Relaxed surfaces of Sr4Bi6O19 (I23)

Miller indices refer to the conventional cell with roughly a = 9.9 Å. A slab's termination, or an adsorbate's site, needn't be the most stable one. Unless it was free, the lattice is the bulk crystal's, which may come from another functional.

A (321) slab (24 Bi, 76 O and 16 Sr atoms), relaxed in r2SCAN+rVV10 with the first 46 atoms held:
116
Lattice="8.3393 0 0 -2.7798 20.8019 0 0 0 25.5607" pbc="T T F"
Bi -0.933 9.165 10.813
O 5.864 10.563 10.795
Bi -1.846 16.095 10.832
O 7.542 1.163 11.191
Bi 1.846 11.382 11.254
Sr 4.757 0.66 11.366
O 6.02 7.7 11.37
O 0.797 8.063 11.371
O 5.479 14.352 11.386
O 2.095 0.682 11.608
O 2.699 15.228 11.622
Bi 7.406 3.227 11.686
O -0.685 5.293 11.663
Sr 1.977 5.514 11.765
O 3.577 12.417 11.929
O 2.78 19.316 12.109
Sr 5.188 19.316 12.109
O 0.461 12.597 12.244
O 4.762 5.414 12.289
Bi 0.933 14.604 12.532
O 3.085 3.239 12.625
O 6.02 16.849 12.714
O -0.797 9.767 12.847
O 5.864 2.542 12.906
Bi 6.493 6.448 12.964
O 0.797 16.667 13.027
O 2.095 10.369 13.056
Sr 4.757 10.17 13.196
O 2.699 7.566 13.319
Bi 1.846 1.735 13.386
O 0.305 3.134 13.369
Bi 0.933 8.666 13.405
Bi 4.626 3.953 13.828
O -0.797 14.536 13.765
O 0.461 0.271 13.943
O 3.577 0.634 13.944
Sr 4.757 14.032 13.939
O -0.081 6.923 13.959
O 5.479 7.799 14.196
O 2.095 14.055 14.182
O -0.685 18.666 14.237
Bi -0.933 16.599 14.26
Sr 1.977 18.887 14.339
O 6.357 4.987 14.503
Sr -0.371 11.887 14.683
O 5.56 11.887 14.683
O 4.746 2.821 7.123
O 1.746 18.201 7.205
Bi 3.94 0.805 7.677
O 7.209 4.702 7.993
O 6.474 10.978 7.998
O -0.08 1.987 8.19
Bi 4.689 16.569 8.152
Bi 6.383 2.885 8.343
Sr 1.414 4.227 8.312
O 2.385 17.881 8.259
O 4.321 8.547 8.424
Bi -0.801 18.825 8.736
O 2.572 1.946 8.821
O -2.005 15.431 8.83
O 5.58 0.978 8.909
O 3.261 15.297 8.856
Bi 4.83 10.434 8.971
O -0.806 8.119 9.089
Sr 1.875 8.185 9.082
O 4.726 12.602 9.064
Sr 5.614 6.416 9.254
O 0.694 20.069 9.318
O 2.536 5.957 9.446
Sr -1.044 12.813 9.583
O -2.277 20.045 9.586
O 1.823 12.943 9.849
Bi 0.929 1.231 9.918
O 0.315 10.668 10.082
O 4.869 17.352 10.117
O 5.892 3.489 10.25
O 3.086 10.104 10.182
Bi 3.652 13.84 10.308
O 0.837 3.303 10.537
O -0.552 17.744 10.482
O -0.108 14.977 10.775
Sr 2.001 17.524 10.808
O 3.201 5.182 14.772
O 4.689 18.812 14.769
Bi 3.718 7.172 15.228
O 0.397 9.461 15.305
O 5.739 15.856 15.338
O 2.895 16.649 15.299
O 1.907 2.295 15.412
Sr 7.515 2.561 15.545
O 4.908 2.886 15.555
Bi -1.884 19.84 15.59
O 3.397 9.403 15.791
Bi 1.834 14.926 16.013
O 0.233 16.238 16.001
Bi 3.668 1.221 16.07
O 2.605 20.787 16.095
O 6.155 12.591 16.165
Bi 4.591 17.331 16.206
Sr 7.293 6.322 16.297
O 1.828 7.138 16.382
O 1.536 11.997 16.443
O -0.122 20.252 16.5
O 3.633 14.166 16.563
Sr 3.945 11.784 16.696
O 0.732 13.121 16.72
O 4.808 6.663 16.814
O 8.055 0.252 16.857
O 0.025 4.351 16.877
Bi 1.651 9.137 16.901
O -2.032 18.195 16.91
Sr 2.375 4.251 16.954
O 6.449 11.615 17.006
O 3.48 18.311 17.639
O 3.529 2.125 17.829
Bi 3.584 20.387 17.865

A (321) slab (24 Bi, 76 O and 16 Sr atoms), relaxed in r2SCAN+rVV10 with the first 46 atoms held:
116
Lattice="8.3393 0 0 -2.7798 20.8019 0 0 0 25.5607" pbc="T T F"
Bi -0.933 9.165 10.813
O 5.864 10.563 10.795
Bi -1.846 16.095 10.832
O 7.542 1.163 11.191
Bi 1.846 11.382 11.254
Sr 4.757 0.66 11.366
O 6.02 7.7 11.37
O 0.797 8.063 11.371
O 5.479 14.352 11.386
O 2.095 0.682 11.608
O 2.699 15.228 11.622
Bi 7.406 3.227 11.686
O -0.685 5.293 11.663
Sr 1.977 5.514 11.765
O 3.577 12.417 11.929
O 2.78 19.316 12.109
Sr 5.188 19.316 12.109
O 0.461 12.597 12.244
O 4.762 5.414 12.289
Bi 0.933 14.604 12.532
O 3.085 3.239 12.625
O 6.02 16.849 12.714
O -0.797 9.767 12.847
O 5.864 2.542 12.906
Bi 6.493 6.448 12.964
O 0.797 16.667 13.027
O 2.095 10.369 13.056
Sr 4.757 10.17 13.196
O 2.699 7.566 13.319
Bi 1.846 1.735 13.386
O 0.305 3.134 13.369
Bi 0.933 8.666 13.405
Bi 4.626 3.953 13.828
O -0.797 14.536 13.765
O 0.461 0.271 13.943
O 3.577 0.634 13.944
Sr 4.757 14.032 13.939
O -0.081 6.923 13.959
O 5.479 7.799 14.196
O 2.095 14.055 14.182
O -0.685 18.666 14.237
Bi -0.933 16.599 14.26
Sr 1.977 18.887 14.339
O 6.357 4.987 14.503
Sr -0.371 11.887 14.683
O 5.56 11.887 14.683
O 4.739 2.843 7.13
Bi 3.932 0.823 7.679
O 7.21 4.71 7.995
O 6.485 10.963 7.999
O 1.417 17.442 8.097
O -0.084 1.994 8.19
Bi 4.668 16.592 8.178
O 2.513 18.136 8.159
Bi 6.38 2.893 8.344
Sr 1.405 4.228 8.311
O 4.323 8.547 8.427
O 2.566 1.964 8.821
O -2.001 15.466 8.819
Bi -0.794 18.803 8.751
O 5.57 0.994 8.913
O 3.271 15.284 8.86
Bi 4.833 10.436 8.97
O -0.799 8.114 9.09
Sr 1.876 8.194 9.081
O 4.732 12.599 9.073
Sr 5.623 6.415 9.251
O 0.676 20.091 9.306
O 2.536 5.961 9.445
Sr -1.037 12.811 9.573
O -2.284 20.049 9.583
O 1.826 12.939 9.847
Bi 0.929 1.228 9.914
O 0.317 10.666 10.08
O 4.853 17.346 10.147
O 3.088 10.104 10.184
O 5.894 3.502 10.251
Bi 3.654 13.838 10.31
O 0.836 3.304 10.538
O -0.584 17.774 10.53
O -0.108 14.978 10.771
Sr 2.006 17.523 10.75
O 3.201 5.182 14.772
O 4.69 18.813 14.772
Bi 3.718 7.172 15.229
O 0.398 9.462 15.305
O 5.741 15.854 15.344
O 2.898 16.648 15.298
O 1.908 2.294 15.413
Sr 7.512 2.554 15.542
O 4.907 2.887 15.556
Bi -1.881 19.839 15.59
O 3.396 9.404 15.794
Bi 1.836 14.929 16.011
O 0.233 16.235 16.005
Bi 3.669 1.221 16.068
O 2.611 20.795 16.094
O 6.154 12.592 16.163
Bi 4.594 17.331 16.207
Sr 7.294 6.319 16.295
O 1.827 7.137 16.382
O 1.535 11.997 16.447
O -0.117 20.251 16.5
O 3.63 14.165 16.569
Sr 3.945 11.785 16.697
O 0.733 13.121 16.719
O 4.809 6.663 16.813
O 8.059 0.253 16.859
O 0.024 4.346 16.873
Bi 1.65 9.136 16.902
O -2.03 18.196 16.912
Sr 2.375 4.25 16.951
O 6.449 11.616 17.004
O 3.478 18.313 17.636
O 3.53 2.126 17.828
Bi 3.587 20.388 17.865

A (110) slab (24 Bi, 76 O and 16 Sr atoms), relaxed in r2SCAN+rVV10 with the first 44 atoms held:
116
Lattice="9.6294 0 0 0 13.618 0 0 0 29.018" pbc="T T F"
Bi 0 1.143 12.248
Bi 4.815 7.952 12.248
O 1.744 2.072 12.902
O 6.559 8.881 12.902
Sr 3.424 0 13.071
O 6.893 4.501 13.139
Sr 8.239 6.809 13.071
O 2.078 11.31 13.139
O 7.885 1.798 13.177
O 3.071 8.607 13.177
Bi 4.815 4.548 13.366
O 2.736 4.775 13.413
Bi 0 11.357 13.366
O 7.551 11.584 13.413
O 4.815 2.428 13.533
O 0 4.381 13.533
O 0 9.237 13.533
O 4.815 11.19 13.533
O 5.009 6.573 13.807
O 0.194 13.382 13.807
Bi 1.617 3.405 14.509
Bi 8.013 3.405 14.509
Bi 3.198 10.214 14.509
Bi 6.431 10.214 14.509
O 5.009 0.236 15.211
O 0.194 7.045 15.211
O 0 2.428 15.485
O 4.815 4.381 15.485
O 4.815 9.237 15.485
O 0 11.19 15.485
O 2.736 2.034 15.605
O 7.551 8.843 15.605
Bi 4.815 2.261 15.652
Bi 0 9.07 15.652
O 7.885 5.011 15.841
O 3.071 11.82 15.841
Sr 8.239 0 15.947
O 6.893 2.308 15.879
Sr 3.424 6.809 15.947
O 2.078 9.117 15.879
O 1.744 4.737 16.116
O 6.559 11.546 16.116
Bi 0 5.666 16.77
Bi 4.815 12.475 16.77
Bi 1.832 10.321 7.543
Bi 7.662 10.29 7.597
O 5.298 10.506 7.754
O 0.053 9.555 8.173
O 4.893 6.984 8.285
O 9.57 4.375 8.588
O 0.398 0.841 8.655
O 7.096 1.721 8.849
O 1.646 12.038 8.751
Bi 8.857 2.561 8.896
O 7.076 8.769 8.872
Bi 4.907 8.911 8.907
O 2.783 9.125 8.918
O 3.05 4.502 9.01
O 7.85 11.821 9.026
Sr 8.143 6.478 9.33
Sr 2.961 0.753 9.391
O 2.827 3.205 9.451
O 6.599 4.551 9.451
Bi 9.599 12.618 9.845
Bi 4.859 5.508 9.87
O 4.84 9.574 10.837
O 4.149 12.819 10.8
O 9.261 2.764 10.936
O 3.463 6.861 11.008
O 1.379 0.025 11.142
O 4.869 0.468 11.098
Sr 1.462 4.731 11.091
O 0.028 6.754 11.124
O 6.166 6.791 11.093
Sr 1.404 8.708 11.141
O 8.246 13.607 11.118
Sr 6.376 2.358 11.164
Sr 6.282 11.787 11.174
O 9.581 11.022 11.259
O 4.557 4.08 11.411
O 9.372 9.539 17.607
Sr 1.468 1.831 17.844
O 4.766 2.596 17.759
O 3.431 0.011 17.9
Sr 6.219 4.91 17.877
O 1.351 6.827 17.925
O 4.842 6.864 17.894
Sr 6.276 8.887 17.927
Sr 1.562 11.26 17.854
O 0.054 13.15 17.92
O 6.193 13.593 17.876
O 8.278 6.757 18.01
O 4.446 10.854 18.083
O 8.963 0.799 18.218
O 0.025 4.044 18.181
Bi 0.045 8.11 19.148
Bi 4.785 1 19.174
O 1.784 9.067 19.567
O 7.642 10.413 19.567
Sr 7.776 12.865 19.627
Sr 3.329 7.14 19.688
O 3.035 1.797 19.992
O 7.865 9.116 20.008
O 7.597 4.493 20.1
Bi 0.092 4.707 20.111
O 2.261 4.849 20.146
Bi 4.042 11.057 20.122
O 2.282 11.897 20.169
O 6.461 1.58 20.267
O 4.755 9.243 20.43
O 5.213 12.777 20.363
O 0.078 6.634 20.733
O 4.868 4.063 20.845
O 0.484 3.112 21.264
Bi 2.847 3.328 21.421
Bi 6.647 3.297 21.475

A (321) slab (24 Bi, 76 O and 16 Sr atoms), relaxed in r2SCAN+rVV10 with the first 46 atoms held:
116
Lattice="8.3393 0 0 -2.7798 20.8019 0 0 0 25.5595" pbc="T T F"
O 4.762 17.197 10.877
Bi 3.713 13.877 10.993
O 0.797 3.294 11.056
O -0.685 17.798 11.085
Sr 1.977 17.6 11.226
O -0.081 14.995 11.349
Bi -0.933 9.165 11.416
O 5.864 10.563 11.399
Bi -1.846 16.095 11.435
O 7.542 1.163 11.795
Bi 1.846 11.382 11.858
Sr 4.757 0.66 11.969
O 6.02 7.7 11.973
O 0.797 8.063 11.974
O 5.479 14.352 11.989
O 2.095 0.682 12.211
O 2.699 15.228 12.226
Bi 7.406 3.227 12.29
O -0.685 5.293 12.267
Sr 1.977 5.514 12.369
O 3.577 12.417 12.533
O 2.78 19.316 12.712
Sr 5.188 19.316 12.712
O 0.461 12.597 12.847
O 4.762 5.414 12.892
Bi 0.933 14.604 13.135
O 3.085 3.239 13.228
O 6.02 16.849 13.317
O 5.864 2.542 13.51
O -0.797 9.767 13.45
Bi 6.493 6.448 13.567
O 0.797 16.667 13.63
O 2.095 10.369 13.659
Sr 4.757 10.17 13.799
O 2.699 7.566 13.922
Bi 1.846 1.735 13.99
O 0.305 3.134 13.972
Bi 0.933 8.666 14.009
Bi 4.626 3.953 14.431
O -0.797 14.536 14.368
O 0.461 0.271 14.547
O 3.577 0.634 14.548
Sr 4.757 14.032 14.543
O -0.081 6.923 14.563
O 5.479 7.799 14.799
O 2.095 14.055 14.785
O -0.621 20 7.66
Bi 6.55 8.617 7.993
O -2.228 17.837 8.099
Bi 3.858 0.408 8.277
O 4.597 3.662 8.291
O 7.614 4.609 8.271
O 3.08 10.159 8.364
O 6.983 5.756 8.474
O 6.342 10.608 8.549
O 2.748 17.934 8.486
O 1.6 17.339 8.608
O -0.066 2.005 8.767
Bi 6.315 2.787 8.914
Sr 2.085 4.022 8.905
Bi 4.649 16.554 8.871
O 5.001 8.284 9.31
Bi -0.926 18.878 9.301
O 3.234 15.128 9.419
O 5.562 0.991 9.538
O 2.634 1.68 9.464
O 6.244 15.323 9.484
O -0.464 8.256 9.556
Bi 4.528 10.543 9.648
Sr 2.088 8.25 9.686
O 4.851 12.609 9.776
O 0.899 19.812 9.903
O 2.724 5.915 10.14
Sr 5.125 5.938 10.312
Sr -1.032 12.826 10.257
O -2.327 20.024 10.278
O 1.918 12.876 10.427
Bi 0.891 1.223 10.517
O 0.311 10.665 10.686
O 6.024 3.585 10.782
O 3.194 9.909 11.204
O 6.366 4.955 15.04
Bi -0.938 16.59 14.967
O -0.684 18.64 15.03
Sr 2.053 18.926 14.997
Sr -0.312 11.916 15.142
O 3.174 5.24 15.227
O 5.539 11.882 15.325
O 4.651 18.747 15.684
Bi 3.705 7.207 15.809
O 0.373 9.448 15.913
O 5.685 15.912 15.919
O 2.116 2.327 16.066
O 2.728 16.738 16.134
Sr 7.427 2.326 16.243
O 4.792 3.062 16.328
O 3.412 9.377 16.396
Bi -1.934 19.855 16.378
Bi 3.861 1.121 16.504
O 5.664 0.304 16.562
Bi 1.864 14.927 16.622
O 0.069 15.916 16.74
Sr 7.209 6.288 16.882
O 1.657 11.875 16.942
O 1.821 7.14 16.965
Sr 4.12 11.794 17.126
O 3.648 14.117 17.162
Bi 4.655 17.216 17.171
O 0.014 20.338 17.186
Sr 2.19 4.476 17.311
O 0.821 12.97 17.257
O -0.071 4.335 17.402
O 4.75 6.59 17.386
O -0.011 0.477 17.479
Bi 1.649 9.175 17.493
O -1.85 18.228 17.647

A (211) slab (18 Bi, 57 O and 12 Sr atoms), relaxed in r2SCAN+rVV10 with the first 29 atoms held:
87
Lattice="8.3393 0 0 0 13.618 0 0 0 26.4503" pbc="T T F"
O 7.654 6.573 11.631
Sr 1.977 6.809 11.689
O 7.542 2.428 11.948
O 7.542 11.19 11.948
Bi 7.406 4.548 12.044
O 2.095 11.82 12.039
Sr 4.757 1.966 12.215
O 4.762 6.809 12.222
Sr 4.757 11.652 12.215
O 2.095 2.034 12.448
Bi 6.493 7.952 12.69
Bi 0.933 10.214 12.704
O 2.699 9.117 12.827
O 3.085 4.737 12.964
O 5.56 0 13.35
Sr 7.968 0 13.35
O 5.864 4.106 13.372
O 8.258 8.607 13.578
O 5.479 9.512 13.645
O 0.305 4.775 13.714
Bi 1.846 3.405 13.996
Bi 4.626 5.666 14.01
O 0.461 11.31 14.41
O 6.357 6.809 14.478
Bi 3.713 9.07 14.656
O 0.461 2.072 14.819
O 3.577 2.428 14.752
O 3.241 7.045 14.752
O 3.577 11.19 14.752
O 4.621 3.028 7.703
O 4.987 13.507 7.672
Bi 4.693 10.914 7.886
O 7.144 5.128 8.073
O 4.344 8.899 8.09
O 2.037 0.199 8.36
Sr 1.432 4.81 8.528
O 7.655 8.89 8.465
Sr 1.93 8.824 8.645
Bi 3.878 1.207 8.71
Sr 7.253 13.592 8.735
Bi 6.303 3.484 8.845
O 8.175 2.47 8.853
O 0.396 11.59 9.115
Sr 5.314 7.052 9.328
O 3.138 10.984 9.301
O 2.618 6.66 9.366
O 5.955 11.481 9.514
O 2.642 2.735 9.593
O 5.66 1.708 9.817
Bi 7.461 10.13 10.011
Bi 1.998 12.532 10.057
O 3.66 0.089 10.583
O 5.856 4.505 10.576
Bi 0.944 2.249 10.714
O 0.45 0.244 10.777
O 0.795 4.391 10.838
O 6.005 8.903 10.918
O 0.844 9.169 10.881
Sr 4.7 13.536 15.702
O 2.024 13.435 15.767
O 1.97 4.433 15.891
O 1.975 9.264 15.87
Sr 7.573 4.854 16.04
O 4.868 4.951 15.964
Sr 7.479 8.922 15.954
Bi 1.865 11.392 16.021
O 7.512 13.507 16.01
O 4.826 8.694 16.402
O 5.871 11.21 16.46
Bi 3.623 3.352 16.639
Bi 0.691 1.181 16.727
O 0.143 6.911 16.897
O 5.279 2.3 17.072
Sr 2.507 7.16 17.256
O 0.317 10.909 17.325
O 7.863 2.72 17.508
O 2.412 1.954 17.588
O 3.243 11.671 17.558
Bi 7.126 12.232 17.771
Bi 4.617 10.182 17.934
O 5.612 13.562 18.21
O 3.643 4.776 18.49
O 8.303 0.222 18.571
Bi 6.429 1.799 18.795
O 3.544 8.809 18.862
O 6.253 10.774 19.078
O 4.638 4.571 19.259

A (111) slab (24 Bi, 76 O and 16 Sr atoms), relaxed in r2SCAN+rVV10 with the first 46 atoms held:
116
Lattice="13.618 0 0 6.809 11.7935 0 0 0 26.1827" pbc="T T F"
Bi 5.666 0.66 11.529
Bi 10.214 4.577 11.529
Bi 4.548 6.557 11.529
Sr 13.618 2.271 11.659
O 11.19 6.461 11.665
O 16.046 6.461 11.665
Sr 8.775 10.658 11.659
O 13.618 10.666 11.665
Sr 18.461 10.658 11.659
O 5.011 2.62 11.777
O 8.843 3.03 11.777
O 6.573 6.144 11.777
Sr 13.618 7.862 12.091
O 9.512 0.295 12.381
O 2.308 3.409 12.381
O 8.607 8.09 12.381
O 0 0 12.462
O 4.106 0.022 12.767
O 11.546 3.545 12.767
O 4.775 8.227 12.767
O 13.854 5.333 12.923
O 11.31 8.922 12.923
O 15.69 9.331 12.923
O 6.809 1.128 13.26
O 4.381 5.333 13.26
O 9.237 5.333 13.26
Bi 15.879 5.237 13.396
Bi 10.214 7.217 13.396
Bi 14.761 11.134 13.396
Bi 12.475 4.591 14.309
Bi 17.023 8.508 14.309
Bi 11.357 10.488 14.309
Sr 4.843 2.796 14.439
Sr 8.775 2.796 14.439
O 13.618 2.804 14.445
Sr 6.809 6.202 14.439
O 9.237 10.392 14.445
O 17.999 10.392 14.445
O 11.82 6.552 14.557
O 15.652 6.961 14.557
O 13.382 10.075 14.557
Sr 0 0 14.871
O 8.607 0.228 15.161
O 6.809 3.931 15.242
O 2.703 4.226 15.161
O 9.117 7.34 15.161
Bi 14.624 3.657 7.841
O 13.619 5.402 7.835
Bi 9.473 9.094 7.841
O 11.486 9.092 7.835
O 15.749 9.094 7.835
Bi 16.757 10.836 7.841
Bi 3.399 0.673 8.649
Bi 11.336 2.607 8.649
Bi 5.692 8.514 8.649
O 9.136 2.542 8.939
O 4.442 2.61 8.939
O 6.848 6.641 8.939
O 13.464 2.412 9.029
Sr 11.808 6.67 9.036
Sr 15.555 6.891 9.036
Sr 13.491 10.026 9.036
O 18.415 10.455 9.029
O 8.974 10.721 9.029
O 15.533 4.351 9.567
O 9.619 7.96 9.567
O 15.702 11.277 9.567
O 13.618 7.862 9.835
Sr 6.809 3.931 9.889
O 11.474 4.28 9.891
O 17.793 7.797 9.891
O 11.588 11.511 9.891
O 7.037 1.454 10.215
O 4.55 4.973 10.215
O 8.841 5.367 10.215
O 2.398 1.403 10.361
O 11.204 1.375 10.361
O 6.825 9.016 10.361
Bi 9.08 1.288 10.591
Bi 3.384 3.286 10.591
Bi 7.963 7.22 10.591
O 4.796 0.374 15.537
O 10.897 3.966 15.537
O 4.735 7.454 15.537
O 13.601 5.158 15.987
O 11.284 9.229 15.987
O 15.968 9.2 15.987
O 11.453 0.904 16.122
O 1.866 1.423 16.122
O 7.108 9.466 16.122
Bi 14.695 3.353 16.308
Bi 9.174 9.184 16.308
Bi 16.985 11.05 16.308
Sr 15.518 6.593 17.032
Sr 11.569 6.852 17.032
Sr 13.768 10.142 17.032
Bi 3.622 0.888 17.147
O 9.03 2.63 17.082
O 4.572 2.658 17.082
Bi 11.038 2.693 17.147
O 6.825 6.505 17.082
Bi 5.767 8.213 17.147
Sr 6.809 3.931 17.527
O 13.016 2.794 17.619
O 13.618 7.862 17.645
O 18.308 9.875 17.619
O 9.53 10.918 17.619
O 15.521 4.195 17.919
O 9.491 8.047 17.919
O 15.842 11.344 17.919
O 6.528 0.823 18.394
O 9.642 5.242 18.394
O 4.258 5.729 18.394
O 5.476 0.109 18.539
O 10.785 4.688 18.539
O 4.166 6.996 18.539
